Relaxed structures from a DFT study of gaseous AlMe2(NMe2); name: (dimethylamido)dimethylaluminium

They can include metastable forms and fragments. An ion may have rearranged or come apart. Learned potentials proposed many of the starting structures.

The cation of AlMe2(NMe2) (1 Al, 4 C, 12 H and 1 N atoms, charge +1, doublet), relaxed in ωB97X-D3(BJ):
18
pbc="F F F"
Al 0.035 -1.022 -0.226
C -0.195 -1.302 -2.111
H -1.104 -0.814 -2.502
H 0.659 -0.909 -2.69
H -0.273 -2.377 -2.339
C 0.304 -2.056 1.369
H 1.187 -1.724 1.942
H 0.45 -3.12 1.124
H -0.565 -1.997 2.048
C -0.13 1.906 -0.826
N -0.026 0.899 0.199
C 0.025 1.385 1.554
H 0.537 2.757 -0.607
H -1.167 2.299 -0.823
H 0.082 1.485 -1.817
H -0.708 2.196 1.705
H -0.137 0.572 2.272
H 1.028 1.822 1.73

The anion of AlMe2(NMe2) (1 Al, 4 C, 12 H and 1 N atoms, charge -1, doublet), relaxed in ωB97X-D3(BJ):
18
pbc="F F F"
Al 0.622 -0.79 -0.232
C -0.111 -1.364 -2.008
H -1.219 -1.333 -1.99
H 0.227 -0.739 -2.853
H 0.191 -2.403 -2.234
C 0.206 -2.075 1.248
H 0.716 -1.841 2.199
H 0.503 -3.102 0.966
H -0.886 -2.086 1.447
C -0.14 1.937 -0.787
N -0.024 0.895 0.198
C 0.09 1.433 1.527
H 0.733 2.632 -0.796
H -1.042 2.57 -0.62
H -0.224 1.507 -1.798
H -0.801 2.041 1.808
H 0.18 0.622 2.267
H 0.977 2.098 1.656
